Relaxed point defects in La3InO6 (R-3)

Each is one defect in a periodic cell, named by the atoms that it adds and removes. Nearby atoms may have rearranged, and its site needn't be the most stable one. Unless it was free, the lattice is the bulk crystal's, which may come from another functional.

O in place of one La atom (In6La17O37, charge -5), loosely relaxed in r2SCAN:
60
Lattice="5.0589 -8.7624 0 -5.0589 -8.7624 0 0 0 -11.4394" pbc="T T T"
O -1.193 -12.85 -10.812
O 2.016 -11.97 -10.727
O 3.187 -8.801 -10.557
O -3.681 -7.538 -10.594
O -0.735 -9.804 -10.547
O 0.621 -1.696 -10.243
La 1.059 -8.106 -9.972
La -2.55 -5.57 -10.028
La 1.58 -3.98 -9.97
In -0.036 -11.705 -9.353
La 3.503 -10.768 -9.222
La -2.631 -9.124 -9.175
O 1.555 -6.08 -8.997
O -0.722 -4.235 -8.955
O -1.168 -7.266 -8.913
O 0.924 -13.554 -8.639
O -2.26 -11.386 -8.562
O 1.351 -10.007 -8.602
In -0.074 -5.89 -7.636
O -0.086 -11.683 -7.068
O 3.772 -10.356 -6.838
O -3.122 -9.105 -6.819
O -0.695 -15.747 -6.58
La 0.749 -13.88 -6.406
O 0.57 -7.575 -6.314
O -1.816 -5.617 -6.3
O 1.079 -4.54 -6.309
La -2.324 -11.434 -6.233
La 1.346 -9.927 -6.244
In 5.021 -8.819 -5.693
La 2.487 -6.352 -5.362
La -0.949 -3.538 -5.38
La -1.66 -7.86 -5.302
O -1.159 -13.204 -4.934
O 1.789 -11.988 -4.925
O -0.754 -10.035 -4.879
O 0.713 -1.889 -4.688
O 3.026 -8.641 -4.586
O -3.844 -7.418 -4.474
In -0.017 -11.769 -3.746
O -0.679 -4.13 -3.114
O -1.208 -7.44 -3.004
O 1.917 -6.227 -3.043
O 0.663 -13.367 -2.372
O -1.712 -11.539 -2.397
La 0.985 -2.447 -2.441
O 1.031 -10.384 -2.349
La 2.529 -8.49 -2.319
La -3.484 -6.858 -2.277
In 0.014 -5.911 -1.979
O 4.053 -10.237 -1.568
O -0.667 -15.985 -1.478
La 2.542 -12.095 -1.533
O -3.332 -9.158 -1.513
La -1.531 -13.741 -1.41
La -0.961 -9.433 -1.411
O 0.681 -7.694 -0.85
O -1.872 -5.563 -0.896
O 1.196 -4.406 -0.869
In -0.015 -0.056 -0.104

O in place of one La atom (In6La17O37, charge -2, atomic moments summing to 0.9 μB), loosely relaxed in r2SCAN:
60
Lattice="5.0589 -8.7624 0 -5.0589 -8.7624 0 0 0 -11.4394" pbc="T T T"
O -1.194 -12.751 -10.874
O 1.875 -12.02 -10.65
O -0.753 -9.631 -10.608
O 3.164 -8.818 -10.466
O -3.691 -7.48 -10.52
La -2.529 -5.555 -10.054
O 0.655 -1.658 -10.089
La 1.07 -8.02 -9.94
La 1.65 -3.908 -9.904
In -0.049 -11.428 -9.701
La 3.49 -10.76 -9.158
La -2.62 -9.065 -9.098
O 1.543 -5.994 -8.952
O -0.779 -4.218 -8.96
O -1.188 -7.186 -8.912
O 1.212 -10.054 -8.481
O 0.559 -14.15 -8.383
O -1.915 -11.324 -8.418
O 0.72 -12.838 -8.074
In -0.108 -5.832 -7.625
O 3.808 -10.358 -6.81
O -3.153 -9.055 -6.751
O -0.748 -15.781 -6.455
O 0.585 -7.515 -6.29
O 1.016 -4.458 -6.296
La -2.515 -11.362 -6.153
La 1.525 -9.753 -6.168
O -1.799 -5.647 -6.225
La 0.861 -14.204 -5.911
In 5.011 -8.841 -5.646
La 2.424 -6.264 -5.338
La -0.993 -3.537 -5.307
O -0.679 -10.106 -5.15
La -1.573 -7.88 -5.248
O -1.135 -13.095 -5.119
O 1.712 -11.947 -5.08
O 3.004 -8.621 -4.573
O 0.704 -1.874 -4.628
O -3.81 -7.332 -4.455
In -0.018 -11.708 -3.8
O -1.189 -7.442 -2.963
O 1.933 -6.149 -3.025
O -0.736 -4.096 -3.03
O 0.685 -13.375 -2.522
O -1.729 -11.482 -2.513
O 1.041 -10.351 -2.412
La 2.555 -8.442 -2.283
La 0.954 -2.416 -2.328
La -3.48 -6.855 -2.194
In 0.035 -5.871 -1.922
La -1.527 -13.692 -1.472
La 2.5 -12.064 -1.518
O 4.008 -10.232 -1.456
La -0.952 -9.379 -1.45
O -0.666 -15.948 -1.413
O -3.341 -9.133 -1.428
O 0.727 -7.648 -0.83
O -1.877 -5.551 -0.825
O 1.223 -4.376 -0.788
In 5.028 -8.784 -0.004

O in place of one La atom (In6La17O37, charge -4, atomic moments summing to 0.9 μB), loosely relaxed in r2SCAN:
60
Lattice="5.0589 -8.7624 0 -5.0589 -8.7624 0 0 0 -11.4394" pbc="T T T"
O -1.191 -12.869 -10.853
O 1.959 -11.968 -10.763
O -0.746 -9.769 -10.57
O 3.159 -8.815 -10.55
O -3.786 -7.49 -10.483
O 0.615 -1.686 -10.2
La 1.047 -8.088 -9.966
La -2.64 -5.52 -10.013
La 1.593 -3.964 -9.968
In -0.045 -11.627 -9.509
La 3.471 -10.795 -9.232
La -2.64 -9.11 -9.168
O 1.552 -6.062 -8.993
O -0.748 -4.247 -8.999
O -1.221 -7.219 -8.943
O -2.137 -11.377 -8.562
O 1.288 -10.028 -8.58
O 0.923 -13.29 -8.487
In -0.097 -5.88 -7.662
O 0.008 -11.843 -6.979
O 3.788 -10.381 -6.851
O -3.112 -9.126 -6.814
O -0.692 -15.773 -6.593
O 0.585 -7.588 -6.347
O -1.798 -5.648 -6.279
O 1.077 -4.531 -6.335
La 0.796 -13.992 -6.25
La -2.37 -11.458 -6.249
La 1.436 -9.908 -6.232
In -0.027 -0.079 -5.707
La 2.47 -6.359 -5.372
La -0.947 -3.56 -5.357
La -1.614 -7.888 -5.307
O -0.711 -10.108 -5.01
O -1.165 -13.223 -4.923
O 1.821 -11.997 -4.877
O 0.74 -1.903 -4.693
O 3.026 -8.655 -4.618
O -3.821 -7.365 -4.533
In -0.014 -11.769 -3.75
O 1.903 -6.237 -3.058
O -0.669 -4.14 -3.091
O -1.206 -7.464 -3.009
O 0.668 -13.384 -2.395
O -1.716 -11.51 -2.427
O 1.027 -10.374 -2.372
La 0.982 -2.431 -2.409
La 2.533 -8.492 -2.327
La -3.487 -6.862 -2.298
In 0.012 -5.917 -1.959
La 2.539 -12.101 -1.563
O 4.047 -10.237 -1.559
O -0.664 -15.988 -1.49
La -1.537 -13.745 -1.469
O -3.33 -9.13 -1.458
La -0.953 -9.422 -1.415
O -1.89 -5.588 -0.855
O 1.206 -4.403 -0.859
O 0.697 -7.687 -0.848
In 5.025 -8.802 -0.077

O in place of one In atom (In5La18O37, charge +1), loosely relaxed in r2SCAN:
60
Lattice="5.0589 -8.7624 0 -5.0589 -8.7624 0 0 0 -11.4394" pbc="T T T"
O 1.916 -11.909 -10.655
O -1.22 -13.22 -10.65
O -0.74 -9.84 -10.608
O 0.802 -1.54 -10.557
O 3.21 -8.513 -9.885
La 0.942 -8.139 -9.931
O -3.822 -7.242 -9.915
La -2.456 -5.387 -9.898
La 1.598 -3.946 -9.938
In -0.045 -11.666 -9.524
La -0.897 -15.279 -9.171
La 3.427 -10.645 -9.162
La -2.529 -8.992 -9.078
O -1.038 -7.176 -8.931
O 1.75 -6.04 -8.944
O -0.607 -4.13 -8.946
O -2.043 -11.355 -8.481
O 0.703 -13.434 -8.43
O 1.178 -10.17 -8.425
In 0.02 -5.814 -7.593
O 3.855 -10.274 -6.866
O -0.73 -15.696 -6.812
O -3.125 -8.999 -6.806
O 0.649 -7.448 -6.27
O -1.755 -5.584 -6.317
O 1.073 -4.442 -6.271
La -2.522 -11.3 -6.152
La 0.914 -14.013 -6.147
La 1.559 -9.682 -6.127
In 5.04 -8.738 -5.715
La -1.57 -7.8 -5.256
La 2.492 -6.2 -5.281
La -0.969 -3.481 -5.349
O -1.103 -13.043 -5.153
O -0.67 -10.038 -5.171
O 1.725 -11.908 -5.141
O 3.118 -8.487 -4.609
O -3.859 -7.214 -4.582
O 0.701 -1.801 -4.618
In -0.026 -11.662 -3.848
O -0.719 -4.112 -3.053
O 1.857 -6.12 -3.011
O -1.308 -7.493 -2.909
O 0.645 -13.312 -2.526
O -1.776 -11.404 -2.509
O 1.059 -10.326 -2.461
La 0.852 -2.446 -2.357
La 2.666 -8.412 -2.262
La -3.605 -6.773 -2.267
In -0.038 -5.905 -1.905
O -0.698 -15.773 -1.562
La -1.599 -13.651 -1.54
La 2.451 -12.101 -1.532
O 3.916 -10.336 -1.482
La -0.836 -9.4 -1.47
O -3.385 -9.154 -0.922
O 0.751 -7.686 -0.809
O -1.96 -5.585 -0.793
O 1.154 -4.334 -0.794
O -4.464 -9.239 -0.02

O in place of one In atom (In5La18O37, charge -1), loosely relaxed in r2SCAN:
60
Lattice="5.0589 -8.7624 0 -5.0589 -8.7624 0 0 0 -11.4394" pbc="T T T"
O -4.216 -9.144 -11.283
O -1.207 -13.209 -10.662
O 1.927 -11.872 -10.651
O -0.741 -9.844 -10.615
O 0.823 -1.68 -10.619
La 1.603 -3.918 -9.951
O 3.205 -8.479 -9.882
La 0.924 -8.132 -9.938
La -2.476 -5.359 -9.864
O -3.831 -7.136 -9.618
In -0.036 -11.64 -9.521
La -0.897 -15.244 -9.155
La 3.472 -10.617 -9.211
La -2.597 -8.99 -9.162
O -1.045 -7.177 -8.933
O 1.732 -6.031 -8.937
O -0.594 -4.111 -8.924
O -2.028 -11.358 -8.465
O 0.686 -13.33 -8.37
O 1.206 -10.127 -8.437
In 0.01 -5.808 -7.6
O 3.854 -10.276 -6.877
O -0.745 -15.688 -6.791
O -3.142 -9.02 -6.823
O 0.64 -7.451 -6.269
O -1.761 -5.586 -6.312
O 1.064 -4.45 -6.256
La 0.907 -14.01 -6.151
La -2.529 -11.304 -6.162
La 1.555 -9.691 -6.148
In 5.038 -8.75 -5.722
La -1.586 -7.814 -5.285
La 2.481 -6.203 -5.269
La -0.965 -3.485 -5.325
O -1.11 -13.046 -5.167
O 1.72 -11.906 -5.152
O -0.675 -10.047 -5.187
O 3.111 -8.5 -4.625
O -3.864 -7.242 -4.587
O 0.702 -1.817 -4.618
In -0.034 -11.675 -3.846
O -0.747 -4.163 -3.06
O -1.301 -7.505 -2.95
O 1.862 -6.129 -3.023
O 0.63 -13.343 -2.557
O -1.778 -11.411 -2.522
O 1.035 -10.337 -2.476
La 2.695 -8.452 -2.253
La -3.612 -6.809 -2.259
La 0.833 -2.43 -2.295
In -0.045 -5.923 -1.909
O 3.882 -10.35 -1.673
O -0.699 -15.759 -1.544
La -1.611 -13.657 -1.544
La 2.446 -12.109 -1.536
La -0.855 -9.399 -1.478
O -3.32 -9.166 -1
O 0.749 -7.698 -0.819
O -1.984 -5.627 -0.774
O 1.144 -4.374 -0.792

O in place of one In atom (In5La18O37, charge -3), loosely relaxed in r2SCAN:
60
Lattice="5.0589 -8.7624 0 -5.0589 -8.7624 0 0 0 -11.4394" pbc="T T T"
O 1.933 -11.911 -10.703
O -1.165 -13.188 -10.637
O -0.739 -9.833 -10.63
O 3.348 -8.453 -10.117
O -3.963 -7.35 -10.089
O 0.689 -1.575 -10.114
La -2.497 -5.45 -9.961
La 0.966 -8.112 -9.927
La 1.603 -3.8 -9.925
In 0.024 -11.629 -9.549
La 3.476 -10.744 -9.283
O -0.596 -4.225 -9.159
La -0.907 -15.1 -9.079
La -2.501 -9.091 -9.084
O -1.064 -7.154 -9.062
O 1.76 -6.031 -9.021
O 0.796 -13.404 -8.482
O 1.167 -10.021 -8.533
O -1.886 -11.422 -8.448
In 0.014 -5.793 -7.688
O 2.963 -11.557 -7.149
O -0.822 -15.24 -6.858
O -2.661 -9.057 -6.864
O 3.846 -10.391 -6.843
O 0.671 -7.467 -6.439
O -1.678 -5.582 -6.375
O 1.112 -4.45 -6.39
La 0.975 -13.89 -6.092
La -2.454 -11.273 -6.08
La 1.536 -9.761 -6.102
La -1.542 -7.749 -5.316
La 2.514 -6.221 -5.339
La -0.851 -3.54 -5.222
O -1.059 -13 -5.005
O -0.604 -10.032 -5.007
O 1.815 -11.903 -4.746
O 2.669 -8.452 -4.562
O -3.567 -6.779 -4.549
O 0.944 -2.197 -4.484
In -0.011 -11.647 -3.679
O 1.941 -6.052 -2.968
O -1.141 -7.372 -2.945
O -0.713 -4.065 -2.915
O 0.622 -13.277 -2.305
O -1.711 -11.411 -2.322
O 1.046 -10.272 -2.29
La 2.523 -8.375 -2.329
La -3.464 -6.721 -2.328
La 0.967 -2.35 -2.258
In 0.026 -5.832 -1.86
La 2.51 -12.024 -1.55
La -1.562 -13.677 -1.468
O -0.648 -15.893 -1.362
La -0.949 -9.288 -1.447
O 3.978 -10.125 -1.294
O -3.324 -8.963 -1.331
O 0.755 -7.608 -0.771
O -1.921 -5.556 -0.788
O 1.22 -4.297 -0.751
In 0.021 -17.466 -0.001

O in place of one In atom (In5La18O37, charge -5), loosely relaxed in r2SCAN:
60
Lattice="5.0589 -8.7624 0 -5.0589 -8.7624 0 0 0 -11.4394" pbc="T T T"
O 0.855 -1.89 -10.886
O -1.129 -13.243 -10.702
O 1.969 -11.92 -10.713
O -0.714 -9.869 -10.715
O -3.896 -7.29 -9.954
La -2.463 -5.476 -9.988
O 3.218 -8.497 -9.881
La 0.916 -8.199 -9.922
La 1.619 -3.819 -9.837
In 0.116 -11.679 -9.588
La -2.797 -9.204 -9.35
La -0.892 -15.262 -9.256
La 3.8 -10.635 -9.185
O -1.078 -7.253 -8.964
O -0.671 -4.291 -9.05
O 1.747 -6.092 -8.879
O 0.816 -13.494 -8.467
O 1.278 -10.155 -8.471
O -1.622 -11.453 -8.434
O 0.901 -2.055 -8.253
In -0.046 -5.819 -7.65
O -0.738 -15.662 -6.875
O 3.705 -10.221 -6.765
O -3.09 -8.783 -6.835
La -2.671 -11.188 -6.358
O 0.623 -7.438 -6.316
O -1.75 -5.51 -6.293
O 1.002 -4.452 -6.258
La 0.922 -13.966 -6.201
La 1.507 -9.688 -6.204
In -0.023 -17.462 -5.773
La 2.475 -6.139 -5.364
O -1.133 -13.005 -5.265
La -1.6 -7.762 -5.338
O 1.699 -11.89 -5.164
O -0.748 -10.011 -5.228
La -0.921 -3.388 -5.218
O 3.074 -8.397 -4.68
O 0.672 -1.696 -4.688
O -3.904 -7.117 -4.65
In -0.135 -11.632 -3.904
O -1.166 -7.303 -3.077
O 1.847 -6.046 -3.12
O -0.772 -4.016 -2.983
O 0.569 -13.247 -2.591
O 1.004 -10.264 -2.626
O -1.79 -11.401 -2.48
La 2.603 -8.356 -2.337
La -3.621 -6.808 -2.302
In -0.03 -5.81 -1.943
La 0.831 -2.16 -1.812
O 3.718 -10.214 -1.655
O -0.769 -15.711 -1.632
La -1.655 -13.598 -1.554
La 2.382 -12.05 -1.59
La -0.906 -9.287 -1.57
O -3.137 -8.904 -1.615
O -2.007 -5.587 -0.866
O 0.752 -7.619 -0.818
O 1.165 -4.427 -0.745

O in place of one In atom (In5La18O37, charge -2, atomic moments summing to 0.9 μB), loosely relaxed in r2SCAN:
60
Lattice="5.0589 -8.7624 0 -5.0589 -8.7624 0 0 0 -11.4394" pbc="T T T"
O -3.511 -10.326 -11.13
O -1.221 -13.233 -10.645
O 1.889 -11.899 -10.638
O -0.687 -9.842 -10.635
O 0.541 -1.632 -10.14
La 0.901 -8.138 -9.928
O -3.844 -7.236 -9.851
La -2.49 -5.405 -9.92
La 1.577 -3.954 -9.943
O 3.144 -8.524 -9.849
In -0.058 -11.665 -9.526
La -0.887 -15.306 -9.214
La -2.58 -9.015 -9.175
La 3.386 -10.669 -9.132
O -1.074 -7.175 -8.912
O 1.731 -6.054 -8.907
O -0.641 -4.156 -8.922
O -2.022 -11.377 -8.466
O 0.696 -13.41 -8.419
O 1.132 -10.16 -8.37
In -0.012 -5.796 -7.592
O -0.741 -15.694 -6.834
O 3.816 -10.27 -6.82
O -3.162 -9.014 -6.837
O 0.628 -7.428 -6.259
O -1.767 -5.562 -6.288
O 1.051 -4.427 -6.255
La 0.898 -13.993 -6.17
La -2.542 -11.281 -6.158
La 1.535 -9.663 -6.102
In 5.036 -8.73 -5.719
La -1.605 -7.786 -5.285
La 2.483 -6.183 -5.289
La -0.956 -3.467 -5.265
O -1.11 -13.027 -5.191
O 1.709 -11.897 -5.162
O -0.699 -10.029 -5.186
O 3.114 -8.456 -4.615
O -3.877 -7.188 -4.628
O 0.7 -1.777 -4.622
In -0.041 -11.653 -3.843
O -1.205 -7.373 -3.026
O 1.876 -6.073 -3.049
O -0.768 -4.077 -3.033
O 0.614 -13.274 -2.54
O -1.766 -11.401 -2.529
O 1.055 -10.283 -2.54
La -3.608 -6.793 -2.257
La 2.679 -8.399 -2.229
La 0.857 -2.272 -2.224
In -0.031 -5.846 -1.927
O 3.85 -10.283 -1.574
O -3.202 -8.973 -1.571
O -0.73 -15.701 -1.543
La -1.626 -13.608 -1.546
La 2.444 -12.067 -1.533
La -0.874 -9.329 -1.513
O 0.751 -7.627 -0.799
O -1.972 -5.586 -0.787
O 1.124 -4.344 -0.773

O in place of one In atom (In5La18O37, charge -4, atomic moments summing to 0.9 μB), loosely relaxed in r2SCAN:
60
Lattice="5.0589 -8.7624 0 -5.0589 -8.7624 0 0 0 -11.4394" pbc="T T T"
O -1.153 -13.242 -10.685
O 1.935 -11.907 -10.719
O -0.733 -9.861 -10.703
O 0.785 -1.822 -10.684
O -3.887 -7.251 -9.962
La -2.476 -5.439 -9.988
O 3.173 -8.473 -9.928
La 0.897 -8.174 -9.93
La 1.612 -3.871 -9.86
In 0.073 -11.67 -9.575
La -2.726 -9.107 -9.322
La -0.889 -15.276 -9.249
La 3.645 -10.623 -9.238
O -0.674 -4.28 -9.038
O -1.091 -7.23 -8.944
O 1.741 -6.09 -8.887
O 0.793 -13.466 -8.455
O 1.236 -10.139 -8.453
O 0.805 -1.934 -8.498
O -1.695 -11.449 -8.426
In -0.042 -5.818 -7.642
O -0.731 -15.675 -6.862
O 3.763 -10.25 -6.772
O -3.095 -8.884 -6.812
La -2.596 -11.217 -6.309
O 0.636 -7.432 -6.299
O -1.75 -5.534 -6.286
O 1.028 -4.421 -6.302
La 0.914 -13.975 -6.194
La 1.538 -9.686 -6.187
In -0.014 -17.48 -5.745
La 2.479 -6.15 -5.35
O -1.131 -12.999 -5.262
La -1.588 -7.775 -5.321
La -0.933 -3.419 -5.253
O 1.708 -11.894 -5.17
O -0.719 -10.028 -5.235
O 3.092 -8.41 -4.661
O -3.887 -7.15 -4.641
O 0.688 -1.734 -4.611
In -0.095 -11.642 -3.893
O -1.168 -7.322 -3.068
O 1.864 -6.047 -3.101
O -0.755 -4.031 -3.02
O 0.586 -13.266 -2.589
O 1.024 -10.274 -2.602
O -1.78 -11.405 -2.519
La 2.628 -8.372 -2.301
La -3.612 -6.831 -2.275
La 0.852 -2.183 -2.054
In -0.021 -5.809 -1.944
O -0.761 -15.707 -1.612
La 2.408 -12.064 -1.596
O 3.775 -10.241 -1.642
La -0.903 -9.3 -1.569
O -3.151 -8.961 -1.59
La -1.637 -13.593 -1.55
O -1.983 -5.585 -0.861
O 0.746 -7.605 -0.817
O 1.161 -4.339 -0.774

La in place of one O atom (In6La19O35, charge +1), loosely relaxed in r2SCAN:
60
Lattice="5.0589 -8.7624 0 -5.0589 -8.7624 0 0 0 -11.4394" pbc="T T T"
O 1.833 -12.059 -10.656
O -0.886 -10.045 -10.582
O -1.203 -13.38 -10.549
O 0.531 -1.497 -10.156
La -2.54 -5.523 -9.919
La 1.563 -3.641 -9.88
O 3.091 -8.473 -9.794
O -4.046 -7.331 -9.806
La 0.729 -8.497 -9.595
In -0.049 -11.824 -9.459
O 1.545 -6.056 -9.355
La 3.461 -10.757 -9.186
La -2.701 -9.096 -9.105
O -0.651 -4.185 -8.955
La -1.008 -15.24 -8.875
O -1.16 -7.257 -8.836
O 0.72 -13.556 -8.365
O -1.969 -11.45 -8.375
O 1.157 -10.384 -8.338
In 0.07 -5.8 -7.662
O 3.937 -10.249 -6.917
O -3.125 -9.054 -6.83
O -0.814 -15.636 -6.639
O 0.803 -7.435 -6.423
O -1.669 -5.566 -6.302
O 1.196 -4.514 -6.28
La 1.658 -9.645 -6.175
La 0.998 -13.981 -6.085
La -2.458 -11.323 -6.093
In -5.019 -8.77 -5.755
La -1.538 -7.825 -5.468
La -0.88 -3.447 -5.414
O 1.822 -11.859 -5.258
O -0.566 -10.01 -5.296
O -1.04 -13.027 -5.125
La 2.612 -6.153 -5.036
O -3.846 -7.236 -4.714
O 3.188 -8.55 -4.635
O 0.755 -1.794 -4.628
In 0.114 -11.578 -3.973
O -1.486 -7.591 -3.146
O -0.812 -3.888 -3.11
O 0.847 -13.299 -2.728
O -1.649 -11.286 -2.642
O 3.153 -6.274 -2.573
O 1.091 -10.358 -2.521
La 2.733 -8.738 -2.438
La -3.583 -6.913 -2.441
In -0.256 -5.87 -2.373
La 0.97 -2.316 -2.302
La -1.075 -13.14 -1.472
La 2.542 -12.145 -1.497
La -0.929 -9.297 -1.46
O 3.996 -10.294 -1.355
O -3.313 -9.015 -1.327
O -2.077 -5.688 -0.891
O 1.59 -4.068 -0.749
O 0.977 -8.252 -0.538
La 2.092 -6.392 -0.28
In -0.121 -17.276 0.001

La in place of one O atom (In6La19O35, charge +3), relaxed in r2SCAN:
60
Lattice="5.0589 -8.7624 0 -5.0589 -8.7624 0 0 0 -11.4394" pbc="T T T"
La 2.411 -6.557 -11.379
O -1.239 -13.34 -10.768
O 1.868 -12.027 -10.648
O -0.834 -9.941 -10.548
O 0.534 -1.504 -10.284
O 3.03 -8.437 -10.005
La 1.51 -3.672 -9.983
O -4.087 -7.336 -9.874
La -2.535 -5.5 -9.921
In -0.066 -11.817 -9.546
La 0.647 -8.44 -9.469
La 3.464 -10.724 -9.204
O 1.637 -6.046 -9.224
La -2.752 -9.104 -9.088
O -0.647 -4.166 -8.997
La -0.904 -15.231 -8.773
O -1.22 -7.227 -8.806
O -2.001 -11.474 -8.466
O 0.659 -13.538 -8.35
O 1.163 -10.375 -8.349
In 0.037 -5.757 -7.672
O 3.956 -10.257 -6.916
O -3.074 -9.08 -6.801
O -0.698 -15.674 -6.604
O 0.813 -7.501 -6.553
O -1.657 -5.566 -6.281
O 1.184 -4.509 -6.305
La 1.687 -9.725 -6.175
La -2.412 -11.35 -6.14
La 1.035 -13.989 -6.013
In -4.961 -8.801 -5.703
La -1.452 -7.829 -5.437
O -0.547 -10.045 -5.252
La -0.845 -3.487 -5.343
La 2.511 -6.195 -5.205
O 1.853 -11.89 -5.125
O -1.066 -13.093 -4.98
O -3.712 -7.262 -4.651
O 3.206 -8.54 -4.639
O 0.792 -1.835 -4.623
In 0.112 -11.576 -3.904
O -1.057 -7.387 -3.079
O -0.632 -4.067 -3.044
O 2.185 -6.257 -2.764
O 0.794 -13.342 -2.622
O -1.681 -11.327 -2.572
La 2.605 -8.674 -2.505
O 1.065 -10.354 -2.425
La -3.308 -6.83 -2.427
La 0.944 -2.293 -2.341
In -0.013 -5.832 -1.978
La -1.346 -13.369 -1.806
La 2.548 -12.125 -1.48
O 3.973 -10.232 -1.485
La -0.91 -9.328 -1.393
O -3.252 -8.974 -1.406
O -1.914 -5.624 -0.818
O 1.291 -4.432 -0.819
O 0.642 -7.65 -0.659
In -0.029 -17.295 -0.147

La in place of one O atom (In6La19O35, charge +5), relaxed in r2SCAN:
60
Lattice="5.0589 -8.7624 0 -5.0589 -8.7624 0 0 0 -11.4394" pbc="T T T"
In -4.994 -8.866 -11.383
O -1.183 -12.956 -10.827
O -0.624 -9.828 -10.676
O 1.958 -11.909 -10.528
La 0.911 -8.176 -10.202
O -3.82 -7.421 -10.169
O 0.702 -1.673 -10.056
La -2.363 -5.523 -9.959
La -0.733 -14.969 -9.882
La 1.613 -3.838 -9.914
O 3.467 -8.512 -9.802
In 0.043 -11.613 -9.554
La 3.565 -10.888 -9.083
La -2.479 -9.108 -9.089
O -0.908 -7.231 -9.026
O -0.548 -4.274 -8.948
O 2.029 -6.168 -8.78
O 0.667 -13.585 -8.539
O -1.807 -11.362 -8.45
O 1.426 -9.821 -8.195
La 2.768 -8.073 -7.576
In 0.053 -5.869 -7.625
O -3.138 -9.041 -6.778
O 3.9 -10.119 -6.746
O -1.736 -5.634 -6.353
O 0.774 -7.488 -6.266
O 1.028 -4.454 -6.272
La 0.976 -14.011 -6.238
La -2.479 -11.346 -6.2
La 1.446 -9.87 -5.576
In -4.885 -8.961 -5.438
La -1.579 -7.801 -5.312
O -1.08 -13.164 -5.227
O 1.687 -12.107 -5.168
La -0.938 -3.578 -5.247
O -0.756 -10.119 -5.069
La 2.281 -5.982 -5.002
O 3.231 -8.223 -4.8
O -3.941 -7.19 -4.713
O 0.756 -1.973 -4.53
In -0.098 -11.844 -3.791
O -1.309 -7.359 -3.022
O -0.805 -4.027 -2.97
O 1.815 -6.105 -2.885
O 1.175 -10.244 -2.836
O -1.797 -11.462 -2.527
O 0.612 -13.318 -2.43
La 2.61 -8.4 -2.297
La -3.549 -6.782 -2.294
La 0.87 -2.395 -2.222
In -0.112 -5.837 -1.861
La -0.993 -9.377 -1.631
La -1.647 -13.608 -1.547
La 2.421 -12.026 -1.469
O -3.368 -9.017 -1.388
O 3.899 -10.103 -1.244
O -0.755 -15.811 -0.953
O 0.718 -7.742 -0.962
O -2.015 -5.551 -0.814
O 1.133 -4.361 -0.717

La in place of one O atom (In6La19O35, charge -1, atomic moments summing to 1.1 μB), loosely relaxed in r2SCAN:
60
Lattice="5.0589 -8.7624 0 -5.0589 -8.7624 0 0 0 -11.4394" pbc="T T T"
O -1.309 -13.019 -10.715
O 2.158 -12.014 -10.697
O -3.82 -7.342 -10.617
O -0.816 -9.743 -10.495
O 0.587 -1.581 -10.18
La 0.909 -8.047 -10.088
O 3.475 -8.394 -9.963
La -2.344 -5.48 -10.002
La 1.527 -3.785 -9.934
La -0.652 -14.924 -9.606
La 3.438 -10.799 -9.222
In -0.14 -11.479 -9.124
La -2.662 -8.952 -9.073
O -0.982 -7.148 -9.025
O 1.891 -6.091 -8.911
O -0.605 -4.196 -8.904
O -2.39 -11.198 -8.429
O 1.396 -9.604 -8.425
O 1.143 -14.529 -8.301
In 0.043 -5.804 -7.631
La 2.978 -8.026 -7.474
O 3.508 -10.52 -6.896
O -2.611 -8.961 -6.722
O 0.772 -7.403 -6.4
O 1.092 -4.403 -6.267
O -1.629 -5.573 -6.225
La 0.988 -14.114 -6.101
La -2.418 -11.29 -6.14
La 1.309 -9.989 -6.017
In -4.655 -8.673 -5.764
La -0.951 -3.452 -5.38
La -1.362 -7.734 -5.17
O -1.08 -13.105 -5.064
La 2.32 -6.005 -5.077
O 1.71 -12.074 -4.972
O -0.723 -10.1 -4.86
O 2.637 -8.447 -4.723
O 0.802 -1.795 -4.692
O -3.605 -7.103 -4.51
In -0.047 -11.803 -3.684
O -0.709 -4.067 -3.079
O -1.177 -7.459 -2.865
O 1.869 -6.104 -2.892
O -1.794 -11.525 -2.406
O 1.021 -10.385 -2.383
La 2.48 -8.478 -2.419
La 0.913 -2.4 -2.38
O 0.605 -13.381 -2.344
La -3.498 -6.831 -2.187
In -0.034 -5.854 -1.882
La -1.622 -13.696 -1.456
La 2.513 -12.093 -1.535
O -3.371 -9.123 -1.473
O 3.935 -10.16 -1.423
La -0.99 -9.438 -1.421
O -0.777 -15.947 -1.34
O 0.744 -7.728 -0.899
O -1.905 -5.581 -0.871
O 1.108 -4.319 -0.787
In -0.037 -0.066 -0.092

La in place of one O atom (In6La19O35, charge -3), relaxed in r2SCAN:
60
Lattice="5.0589 -8.7624 0 -5.0589 -8.7624 0 0 0 -11.4394" pbc="T T T"
In 5.056 -8.765 -11.091
O -1.325 -12.992 -10.729
O 1.776 -12.194 -10.692
O -0.525 -9.911 -10.748
La 1.091 -8.143 -10.122
La 1.45 -3.71 -10.008
La -2.531 -5.626 -9.888
In -0.035 -11.705 -9.572
O 3.422 -8.514 -9.529
O -4.007 -7.514 -9.467
O 0.574 -1.526 -9.547
La -1.013 -14.924 -9.424
La 3.245 -10.94 -9.387
La -2.244 -9.201 -9.299
O -0.885 -7.271 -9.244
O 1.704 -5.971 -9.181
O -0.722 -4.291 -9.214
O 1.082 -10.119 -8.59
O 0.662 -13.463 -8.492
O -1.911 -11.44 -8.469
In 0.039 -5.851 -7.767
La -0.012 -0.151 -7.406
O 3.564 -10.654 -7.08
O -2.747 -8.988 -7.025
O -1.865 -5.632 -6.863
O 0.551 -7.442 -6.36
O 1.013 -4.501 -6.365
La 1.391 -9.737 -6.265
La -2.512 -11.33 -6.164
La 0.931 -14.035 -6.141
O 1.563 -11.907 -5.303
La -1.644 -7.671 -5.306
La 2.434 -6.275 -5.298
La -1.08 -3.577 -5.347
O -1.136 -13.094 -5.242
O -0.727 -10.046 -5.157
O 0.648 -1.844 -4.957
O 2.837 -8.694 -4.739
In -0.003 -17.256 -4.377
O -2.794 -5.834 -4.281
In -0.073 -11.719 -3.881
O 2.945 -6.446 -3.105
O -1.042 -3.198 -3.092
O -1.644 -7.874 -2.938
O -1.909 -11.445 -2.692
O 1.045 -10.374 -2.539
O 0.459 -13.232 -2.359
La 2.637 -8.573 -2.307
In -0.193 -6.07 -2.304
La 0.82 -2.157 -2.338
La -3.617 -6.729 -2.245
La -1.724 -13.615 -1.526
La 2.395 -12.116 -1.514
La -0.969 -9.507 -1.543
O 0.795 -7.775 -0.968
O -2.052 -5.658 -0.838
O 1.216 -3.892 -0.809
O 3.751 -10.161 -0.676
O -3.266 -9.115 -0.727
O -0.676 -15.701 -0.521
